Relaxed point defects in Sr5Ga6O14 (P21/c)

Each is one defect in a periodic cell, named by the atoms that it adds and removes. Nearby atoms may have rearranged, and its site needn't be the most stable one. Unless it was free, the lattice is the bulk crystal's, which may come from another functional.

One interstitial Co atom (CoGa24O56Sr20, charge +4, atomic moments summing to 4.7 μB), loosely relaxed in r2SCAN:
101
Lattice="8.1556 -8.1909 -0.0253 -8.1556 -8.1909 0.0253 -7.7473 0 -10.861" pbc="T T T"
Sr -7.49 -7.91 -10.611
Sr -9.122 -3.443 -10.495
O -8.487 -14.542 -9.756
O -8.802 -5.827 -9.791
O -11.437 -8.414 -9.473
O -4.926 -14.074 -9.427
O -3.16 -8.213 -9.408
O -5.318 -6.191 -9.424
O -10.282 -12.332 -9.314
O -2.864 -11.087 -9.218
O -6.22 -3.334 -9.175
O -0.426 -9.554 -9.127
O -8.674 -9.485 -9.095
O -5.87 -9.171 -9.13
O -6.333 -0.239 -8.994
O -7.18 -11.969 -8.902
Ga -12.836 -7.569 -8.581
Ga -4.75 -7.782 -8.523
Co 0.192 -7.499 -8.491
Ga -8.718 -13.122 -8.431
Ga -2.179 -9.358 -8.368
Ga -7.154 -10.109 -8.174
Ga -10.155 -8.829 -8.19
Ga -5.708 -4.865 -8.155
Ga -6.944 -1.92 -8.239
Ga -5.777 -13.094 -8.127
Ga -8.85 -5.94 -7.977
Ga -2.776 -3.663 -7.634
Ga -3.045 -11.801 -7.527
O -7.167 -14.181 -7.435
O -1.14 -7.76 -7.388
O -7.195 -5.419 -7.22
O -9.323 -7.543 -7.139
O -1.808 -13.019 -7.03
O -10.794 -10.123 -7.023
O -4.38 -4.313 -7.005
O -4.758 -12.206 -6.934
O -4.476 -15.761 -6.836
O -1.419 -4.667 -6.835
O -2.517 -10.179 -6.724
O -4.665 -7.678 -6.735
O 1.138 -9.988 -6.472
O -7.171 -10.079 -6.382
Sr -6.758 -7.266 -5.685
Sr 1.692 -7.532 -5.645
Sr 0.045 -12.194 -5.428
Sr -4.726 -10.025 -5.393
Sr -3.146 -6.186 -5.423
Sr -3.003 -14.538 -5.339
Sr 0.471 -4.357 -5.309
Sr -4.635 -2.173 -5.331
Sr -9.225 -9.202 -5.202
Sr -1.109 -8.895 -5.127
O -0.618 -6.486 -4.389
O -8.751 -6.283 -4.42
O -3.219 -8.507 -4.153
O -3.184 -0.542 -4.184
O -3.189 -12.376 -4.016
O -3.33 -3.961 -3.951
O -5.226 -6.219 -3.875
O 2.909 -6.238 -3.906
O 1.927 -11.695 -3.757
O -5.964 -11.589 -3.763
O 1.619 -8.881 -3.655
O -6.702 -8.821 -3.678
O -0.578 -2.805 -3.712
O -0.696 -10.674 -3.602
Ga -4.754 -12.797 -3.086
Ga -4.876 -4.568 -3.066
Ga -7.119 -10.463 -2.896
Ga -2.065 -11.625 -2.817
Ga 0.985 -10.405 -2.801
Ga -2.033 -3.438 -2.754
Ga -5.839 -7.493 -2.689
Ga 2.332 -7.496 -2.652
Ga -0.681 -14.406 -2.648
Ga -0.732 -6.433 -2.573
Ga -3.039 -8.679 -2.38
Ga 5.127 -8.659 -2.422
O -1.859 -15.558 -1.784
O -1.115 -12.826 -1.718
O -2.895 -10.399 -1.675
O -7.249 -6.745 -1.729
O 0.941 -6.693 -1.749
O -1.349 -4.846 -1.728
O -1.674 -7.712 -1.574
O -4.61 -8.116 -1.471
O 3.596 -8.112 -1.477
O -2.439 -2.056 -1.517
O -4.655 -4.472 -1.255
O 3.498 -4.543 -1.288
O 0.979 -2.356 -1.094
O 0.993 -10.439 -0.975
Sr -0.191 -0.326 -0.489
Sr 1.308 -13.026 -0.415
Sr 1.325 -4.765 -0.435
Sr -3.301 -6.287 -0.206
Sr -4.848 -10.26 -0.141
Sr 3.394 -10.183 -0.116
Sr 4.86 -6.168 -0.054
Sr -1.242 -10.979 -0.039
